Relaxed structures: P4/nmm ZrS(001) on P-62m TaN(10-10)

6 cells of ZrS(001) on 5 of TaN(10-10), with [1-20] along [1-21-6]; the film is strained by +0.5% and −3.0% in the plane and +1.9% along its normal. The learned potential PET-MAD placed the film on the substrate, for up to three pairs of terminations. DFT then relaxed up to 6 Å on each side of the interface, with the rest of the substrate held and the rest of the film rigid, and the same atoms of each slab alone.

The interface (45 N, 36 S, 45 Ta and 36 Zr atoms), relaxed in r2SCAN+rVV10:
162
Lattice="-5.81 5.1927 0 -8.7149 -5.1927 0 0 0 43.2" pbc="T T F"
N -11.615 -1.078 6.869
N -8.71 -1.078 6.869
N -5.805 -1.078 6.869
N -2.9 -1.078 6.869
N -5.805 4.114 6.869
Ta -10.162 -2.387 7.25
Ta -7.257 -2.387 7.25
Ta -4.352 -2.387 7.25
Ta -7.257 2.806 7.25
Ta -4.353 2.806 7.25
Ta -8.714 -5.175 8.525
Ta -11.619 0.018 8.525
Ta -8.714 0.018 8.525
Ta -5.809 0.018 8.525
Ta -2.904 0.018 8.525
N -8.711 -3.151 8.614
N -5.806 -3.151 8.614
N -8.711 2.041 8.614
N -5.806 2.041 8.614
N -2.901 2.041 8.614
Ta -10.165 -2.592 10.117
Ta -7.26 -2.592 10.117
Ta -4.355 -2.592 10.117
Ta -7.26 2.601 10.117
Ta -4.355 2.6 10.117
N -11.619 -0.996 10.32
N -8.714 -0.996 10.32
N -5.809 -0.996 10.32
N -2.904 -0.996 10.32
N -5.809 4.197 10.32
N -8.714 -3.608 11.346
N -11.619 1.585 11.346
N -8.714 1.585 11.346
N -5.809 1.585 11.346
N -2.904 1.585 11.346
Ta -13.072 0.003 11.587
Ta -10.167 0.003 11.587
Ta -7.262 0.003 11.587
Ta -4.357 0.003 11.587
Ta -1.452 0.003 11.587
Ta -8.715 -2.596 13.1
Ta -5.81 -2.596 13.1
N -11.62 -0.557 13.1
N -8.715 -0.557 13.1
N -5.81 -0.557 13.1
N -2.905 -0.557 13.1
Ta -8.715 2.596 13.1
Ta -5.81 2.596 13.1
Ta -2.905 2.596 13.1
N -5.81 4.636 13.1
Ta -13.074 -0.015 14.606
Ta -10.166 -0.015 14.6
Ta -7.264 -0.001 14.593
Ta -4.355 0.007 14.601
Ta -1.451 -0.005 14.609
N -8.721 -3.63 14.848
N -11.624 1.559 14.83
N -8.709 1.57 14.846
N -5.808 1.581 14.867
N -2.903 1.573 14.862
N -11.61 -1.035 15.832
N -8.722 -1.024 15.847
N -5.817 -1.007 15.81
N -2.9 -0.995 15.856
N -5.807 4.194 15.887
Ta -4.359 -2.596 16.028
Ta -10.165 -2.628 16.099
Ta -7.273 -2.61 16.05
Ta -7.255 2.608 16.088
Ta -4.351 2.595 16.108
N -5.832 -3.15 17.467
N -8.724 2.08 17.527
N -8.717 -3.243 17.575
Ta -11.623 0.002 17.597
Ta -8.704 0.033 17.616
Ta -5.815 0.048 17.575
N -2.868 2.003 17.617
N -5.805 2.078 17.624
Ta -2.905 -0.024 17.685
Ta -5.789 5.112 17.748
Ta -7.269 -2.548 18.941
Ta -4.412 -2.502 18.888
Ta -10.09 -2.596 19.113
Ta -7.343 2.644 19.061
Ta -4.26 2.659 19.077
N -5.844 -1.062 19.212
N -11.537 -1.081 19.275
N -3.018 -1.086 19.417
N -8.689 -0.983 19.381
N -5.799 3.966 19.519
Zr -10.293 0.239 20.382
Zr -6.981 -0.191 20.676
S -1.353 0.775 20.93
S -4.762 1.383 21.322
S -8.005 2.057 21.538
Zr -3.323 -0.793 21.594
S -5.528 -2.362 21.686
Zr -5.948 3.77 21.664
Zr -7.985 -3.476 21.941
S -12.336 -0.318 21.883
Zr -11.27 -2.618 22.123
S -8.982 -1.113 22.15
Zr -4.719 1.318 24.006
Zr -8.119 2.38 24.032
Zr -5.574 -1.956 24.118
Zr -1.305 0.474 24.214
Zr -12.516 -0.411 24.358
Zr -9.226 -1.296 24.548
S -7.8 -3.355 24.698
S -11.356 -2.624 24.832
S -6.928 0.132 24.829
S -10.289 1.026 24.814
S -5.956 3.457 24.901
S -3.493 -0.741 24.973
S -5.676 -2.043 27.131
S -9.065 -1.178 27.131
S -12.455 -0.312 27.131
S -1.319 0.553 27.131
S -4.708 1.419 27.131
S -8.097 2.284 27.131
Zr -7.855 -3.34 27.81
Zr -11.244 -2.475 27.81
Zr -3.497 -0.744 27.81
Zr -6.886 0.121 27.81
Zr -10.276 0.987 27.81
Zr -5.918 3.583 27.81
Zr -5.675 -2.044 29.849
Zr -9.065 -1.179 29.849
Zr -12.454 -0.313 29.849
Zr -1.318 0.552 29.849
Zr -4.707 1.417 29.849
Zr -8.096 2.283 29.849
S -7.854 -3.343 30.527
S -11.243 -2.478 30.527
S -3.497 -0.747 30.527
S -6.886 0.119 30.527
S -10.275 0.984 30.527
S -5.917 3.581 30.527
S -5.677 -2.051 32.879
S -9.066 -1.186 32.879
S -12.455 -0.32 32.879
S -1.319 0.545 32.879
S -4.708 1.411 32.879
S -8.097 2.276 32.879
Zr -7.856 -3.35 33.635
Zr -11.245 -2.485 33.635
Zr -3.498 -0.754 33.635
Zr -6.888 0.112 33.635
Zr -10.277 0.977 33.635
Zr -5.919 3.573 33.635
Zr -5.68 -2.052 35.562
Zr -9.069 -1.187 35.562
Zr -12.458 -0.322 35.562
Zr -1.323 0.544 35.562
Zr -4.712 1.409 35.562
Zr -8.101 2.275 35.562
S -7.858 -3.35 36.317
S -11.247 -2.485 36.317
S -3.501 -0.754 36.317
S -6.89 0.111 36.317
S -10.279 0.977 36.317
S -5.922 3.573 36.317

The strained slab of P4/nmm ZrS(001) alone (36 S and 36 Zr atoms), relaxed in r2SCAN+rVV10:
72
Lattice="-5.81 5.1927 0 -8.7149 -5.1927 0 0 0 28" pbc="T T F"
S -5.649 -2.043 6.69
S -9.039 -1.177 6.69
S -12.428 -0.312 6.69
S -1.292 0.553 6.69
S -4.681 1.419 6.69
S -8.07 2.284 6.69
Zr -7.828 -3.341 7.417
Zr -11.217 -2.476 7.417
Zr -3.471 -0.745 7.417
Zr -6.86 0.121 7.417
Zr -10.249 0.986 7.417
Zr -5.892 3.582 7.417
Zr -5.649 -2.043 9.432
Zr -9.038 -1.178 9.432
Zr -12.427 -0.312 9.432
Zr -1.291 0.553 9.432
Zr -4.68 1.419 9.432
Zr -8.069 2.284 9.432
S -7.827 -3.341 10.054
S -11.216 -2.476 10.054
S -3.47 -0.745 10.054
S -6.859 0.12 10.054
S -10.248 0.986 10.054
S -5.891 3.582 10.054
S -5.649 -2.042 12.302
S -9.038 -1.177 12.302
S -12.427 -0.311 12.302
S -1.291 0.554 12.302
S -4.681 1.42 12.302
S -8.07 2.285 12.302
Zr -7.827 -3.34 12.981
Zr -11.217 -2.474 12.981
Zr -3.47 -0.743 12.981
Zr -6.859 0.122 12.981
Zr -10.248 0.988 12.981
Zr -5.891 3.584 12.981
Zr -5.648 -2.043 15.019
Zr -9.037 -1.178 15.019
Zr -12.426 -0.313 15.019
Zr -1.291 0.553 15.019
Zr -4.68 1.418 15.019
Zr -8.069 2.284 15.019
S -7.827 -3.342 15.698
S -11.216 -2.477 15.698
S -3.469 -0.746 15.698
S -6.858 0.12 15.698
S -10.247 0.985 15.698
S -5.89 3.582 15.698
S -5.649 -2.05 18.049
S -9.038 -1.185 18.049
S -12.428 -0.319 18.049
S -1.292 0.546 18.049
S -4.681 1.412 18.049
S -8.07 2.277 18.049
Zr -7.829 -3.349 18.806
Zr -11.218 -2.484 18.806
Zr -3.471 -0.753 18.806
Zr -6.86 0.113 18.806
Zr -10.249 0.978 18.806
Zr -5.892 3.574 18.806
Zr -5.653 -2.051 20.733
Zr -9.042 -1.186 20.733
Zr -12.431 -0.321 20.733
Zr -1.295 0.545 20.733
Zr -4.684 1.41 20.733
Zr -8.074 2.276 20.733
S -7.831 -3.349 21.488
S -11.22 -2.484 21.488
S -3.473 -0.753 21.488
S -6.863 0.112 21.488
S -10.252 0.978 21.488
S -5.894 3.574 21.488

The interface (45 N, 36 S, 45 Ta and 36 Zr atoms), relaxed in r2SCAN+rVV10:
162
Lattice="-5.81 5.1927 0 -8.7149 -5.1927 0 0 0 43.2" pbc="T T F"
N -8.71 -3.502 7.221
Ta -13.072 0.236 7.246
Ta -10.167 0.236 7.246
Ta -7.262 0.236 7.246
Ta -4.357 0.236 7.246
Ta -1.452 0.236 7.246
N -11.615 1.691 7.221
N -8.71 1.69 7.221
N -5.805 1.69 7.221
N -2.9 1.69 7.221
N -11.618 -0.958 8.172
N -8.713 -0.958 8.172
N -5.808 -0.958 8.172
N -2.903 -0.958 8.172
N -5.808 4.234 8.172
Ta -10.165 -2.541 8.51
Ta -7.26 -2.541 8.51
Ta -4.355 -2.541 8.51
Ta -7.26 2.652 8.51
Ta -4.355 2.652 8.51
N -8.712 -3.151 10.005
N -5.807 -3.151 10.005
Ta -11.619 0 10.039
Ta -8.714 0 10.039
Ta -5.809 0 10.039
Ta -2.904 0 10.039
N -8.712 2.042 10.005
N -5.807 2.042 10.005
N -2.903 2.042 10.005
Ta -5.809 5.192 10.039
Ta -10.167 -2.598 11.517
Ta -7.262 -2.598 11.517
Ta -10.167 2.595 11.517
Ta -7.262 2.595 11.517
Ta -4.357 2.595 11.517
N -11.62 -1.02 11.795
N -8.715 -1.02 11.795
N -5.81 -1.02 11.795
N -2.905 -1.02 11.795
N -5.81 4.173 11.795
N -8.715 -3.616 12.76
N -11.62 1.577 12.76
N -8.715 1.577 12.76
N -5.81 1.577 12.76
N -2.905 1.577 12.76
Ta -13.072 0 13.027
Ta -10.167 0 13.027
Ta -7.262 0 13.027
Ta -4.357 0 13.027
Ta -1.452 0 13.027
Ta -11.615 -2.595 14.531
Ta -8.714 -2.591 14.519
Ta -5.806 -2.576 14.5
N -11.609 -0.565 14.511
N -8.71 -0.56 14.527
N -5.813 -0.54 14.531
N -2.91 -0.541 14.528
Ta -8.711 2.611 14.507
Ta -5.805 2.601 14.527
N -5.815 4.636 14.514
Ta -13.063 0.011 15.99
Ta -10.154 -0.002 16.023
Ta -7.264 0.01 16.044
Ta -4.361 0.032 16.038
Ta -1.456 0.026 16.02
N -11.617 1.578 16.215
N -8.715 1.583 16.236
N -8.718 -3.613 16.266
N -5.799 1.598 16.301
N -2.891 1.598 16.306
N -11.581 -1.026 17.236
N -5.803 4.194 17.221
N -5.83 -0.981 17.299
N -2.925 -0.972 17.276
N -8.706 -1.004 17.354
Ta -7.254 -2.662 17.541
Ta -4.369 -2.604 17.5
Ta -7.278 2.617 17.526
Ta -10.137 -2.634 17.61
Ta -4.337 2.631 17.582
N -5.803 -3.204 18.813
N -8.746 2.084 18.839
Ta -11.595 0.077 18.931
N -8.633 -3.307 18.976
Ta -2.969 0.119 19.014
Ta -5.839 0.238 18.954
N -5.847 2.266 19.032
Ta -5.761 5.132 19.006
Ta -8.75 0.153 19.082
N -2.859 2.133 19.074
S -12.787 -0.702 20.981
S -9.247 -1.53 21.104
S -1.493 -0.068 21.058
S -4.699 0.664 21.1
S -5.859 -2.592 21.361
S -8.304 1.628 21.382
Zr -2.729 2.29 21.411
Zr -6.009 2.796 21.407
Zr -8.146 -3.67 21.719
Zr -3.648 -1.462 21.849
Zr -6.988 -0.43 21.758
Zr -10.543 0.447 21.87
Zr -12.662 -0.868 23.668
Zr -1.492 0.052 23.673
Zr -4.846 0.908 23.747
Zr -9.254 -1.709 23.818
Zr -5.843 -2.605 23.968
Zr -8.286 1.723 23.952
S -8.054 -3.908 24.428
S -6.095 3.072 24.41
S -3.64 -1.236 24.462
S -7.034 -0.418 24.486
S -10.489 0.405 24.548
S -2.706 2.192 24.495
S -5.85 -2.576 26.73
S -9.239 -1.71 26.73
S -12.628 -0.845 26.73
S -1.492 0.021 26.73
S -4.881 0.886 26.73
S -8.27 1.752 26.73
Zr -8.028 -3.873 27.409
Zr -3.671 -1.277 27.409
Zr -7.06 -0.411 27.409
Zr -10.449 0.454 27.409
Zr -2.702 2.185 27.409
Zr -6.091 3.051 27.409
Zr -5.849 -2.577 29.447
Zr -9.238 -1.711 29.447
Zr -12.627 -0.846 29.447
Zr -1.491 0.019 29.447
Zr -4.88 0.885 29.447
Zr -8.27 1.75 29.447
S -8.027 -3.875 30.126
S -3.67 -1.279 30.126
S -7.059 -0.414 30.126
S -10.448 0.452 30.126
S -2.701 2.183 30.126
S -6.091 3.048 30.126
S -5.85 -2.584 32.477
S -9.239 -1.718 32.477
S -12.628 -0.853 32.477
S -1.492 0.013 32.477
S -4.882 0.878 32.477
S -8.271 1.744 32.477
Zr -8.029 -3.883 33.234
Zr -3.672 -1.286 33.234
Zr -7.061 -0.421 33.234
Zr -10.45 0.445 33.234
Zr -2.703 2.175 33.234
Zr -6.093 3.041 33.234
Zr -5.853 -2.585 35.16
Zr -9.243 -1.72 35.16
Zr -12.632 -0.854 35.16
Zr -1.496 0.011 35.16
Zr -4.885 0.877 35.16
Zr -8.274 1.742 35.16
S -8.032 -3.883 35.916
S -3.674 -1.287 35.916
S -7.063 -0.421 35.916
S -10.452 0.444 35.916
S -2.706 2.175 35.916
S -6.095 3.041 35.916

The interface (45 N, 36 S, 45 Ta and 36 Zr atoms), relaxed in r2SCAN+rVV10:
162
Lattice="-5.81 5.1927 0 -8.7149 -5.1927 0 0 0 43.2" pbc="T T F"
Ta -11.613 -2.547 7.179
Ta -8.708 -2.547 7.179
Ta -5.803 -2.547 7.179
Ta -8.708 2.646 7.179
Ta -5.803 2.646 7.179
N -11.617 -0.665 7.317
N -8.712 -0.665 7.317
N -5.807 -0.665 7.317
N -2.902 -0.665 7.317
N -5.807 4.528 7.317
Ta -13.069 -0.034 8.673
Ta -10.164 -0.034 8.673
Ta -7.259 -0.034 8.673
Ta -4.354 -0.034 8.673
Ta -1.449 -0.034 8.673
N -8.711 -3.564 8.899
N -11.616 1.628 8.899
N -8.711 1.628 8.899
N -5.806 1.628 8.899
N -2.901 1.628 8.899
N -11.617 -0.995 9.985
N -8.712 -0.995 9.985
N -5.807 -0.995 9.985
N -2.902 -0.995 9.985
N -5.807 4.198 9.985
Ta -10.165 -2.581 10.208
Ta -7.26 -2.581 10.208
Ta -4.355 -2.581 10.208
Ta -7.26 2.612 10.208
Ta -4.355 2.612 10.208
Ta -8.713 -5.181 11.724
N -8.713 -3.161 11.703
N -5.808 -3.161 11.703
Ta -11.618 0.012 11.724
Ta -8.713 0.012 11.724
Ta -5.808 0.012 11.724
Ta -2.903 0.012 11.724
N -8.713 2.032 11.703
N -5.808 2.032 11.703
N -2.903 2.032 11.703
Ta -10.167 -2.596 13.214
Ta -7.262 -2.596 13.214
Ta -4.357 -2.596 13.214
Ta -7.262 2.596 13.214
Ta -4.357 2.596 13.214
N -11.62 -1.02 13.482
N -8.715 -1.02 13.482
N -5.81 -1.02 13.482
N -2.905 -1.02 13.482
N -5.81 4.173 13.482
N -8.715 -3.608 14.448
N -11.616 1.582 14.448
N -8.713 1.583 14.463
N -5.815 1.579 14.454
N -2.907 1.583 14.452
Ta -13.071 0.003 14.695
Ta -10.165 0.003 14.707
Ta -7.264 -0.003 14.719
Ta -4.359 0.003 14.705
Ta -1.453 0.004 14.699
Ta -8.719 -2.614 16.235
Ta -5.798 -2.611 16.233
N -11.617 -0.559 16.177
N -8.718 -0.57 16.225
N -5.812 -0.573 16.202
N -2.908 -0.572 16.179
Ta -5.812 2.583 16.232
Ta -2.912 2.58 16.234
N -5.814 4.633 16.17
Ta -8.715 2.579 16.254
Ta -13.066 0.009 17.658
Ta -10.184 -0.009 17.695
Ta -7.258 0.002 17.713
Ta -4.36 -0.032 17.685
Ta -1.453 -0.03 17.688
N -8.74 -3.651 18.016
N -5.794 1.538 18.011
N -2.936 1.534 18.023
N -11.602 1.571 18.036
N -8.711 1.548 18.054
N -2.876 -1.058 18.817
N -11.62 -0.968 18.844
N -5.779 4.141 18.796
N -5.825 -1.017 18.954
Ta -10.187 -2.566 19.121
Ta -7.262 -2.512 19.074
N -8.779 -0.971 19.051
Ta -4.365 2.701 19.067
Ta -4.301 -2.489 19.163
Ta -7.227 2.612 19.2
S -7.297 0.675 20.972
S -8.466 -3.226 21.114
S -11.67 -2.311 21.205
S -10.836 1.307 21.201
Zr -9.311 -0.784 21.328
S -3.978 -0.466 21.39
S -6.487 3.834 21.408
Zr -6.233 -1.578 21.715
Zr -12.901 -0.136 21.829
Zr -5.236 1.689 21.894
Zr -1.839 0.727 21.999
Zr -8.668 2.505 21.984
Zr -8.419 -3.037 23.799
Zr -10.793 1.22 23.849
Zr -11.745 -2.168 23.908
Zr -7.44 0.415 23.902
Zr -4.042 -0.476 24.011
Zr -6.482 3.861 24.041
S -6.232 -1.798 24.483
S -12.999 0.007 24.491
S -9.585 -0.896 24.637
S -1.848 0.86 24.601
S -5.233 1.702 24.604
S -8.661 2.544 24.668
S -8.39 -3.054 26.812
S -11.779 -2.188 26.812
S -4.033 -0.457 26.812
S -7.422 0.408 26.812
S -10.811 1.274 26.812
S -6.454 3.87 26.812
Zr -6.211 -1.755 27.491
Zr -9.6 -0.889 27.491
Zr -12.99 -0.024 27.491
Zr -1.854 0.842 27.491
Zr -5.243 1.707 27.491
Zr -8.632 2.573 27.491
Zr -8.39 -3.055 29.529
Zr -11.779 -2.19 29.529
Zr -4.032 -0.459 29.529
Zr -7.421 0.407 29.529
Zr -10.81 1.272 29.529
Zr -6.453 3.869 29.529
S -6.211 -1.757 30.208
S -9.6 -0.892 30.208
S -12.989 -0.026 30.208
S -1.853 0.839 30.208
S -5.242 1.705 30.208
S -8.631 2.57 30.208
S -8.391 -3.062 32.559
S -11.78 -2.196 32.559
S -4.033 -0.465 32.559
S -7.422 0.4 32.559
S -10.811 1.266 32.559
S -6.454 3.862 32.559
Zr -6.212 -1.764 33.316
Zr -9.602 -0.899 33.316
Zr -12.991 -0.033 33.316
Zr -1.855 0.832 33.316
Zr -5.244 1.697 33.316
Zr -8.633 2.563 33.316
Zr -8.394 -3.063 35.242
Zr -11.783 -2.197 35.242
Zr -4.037 -0.467 35.242
Zr -7.426 0.399 35.242
Zr -10.815 1.264 35.242
Zr -6.458 3.861 35.242
S -6.215 -1.765 35.998
S -9.604 -0.899 35.998
S -12.993 -0.034 35.998
S -1.857 0.832 35.998
S -5.246 1.697 35.998
S -8.636 2.563 35.998
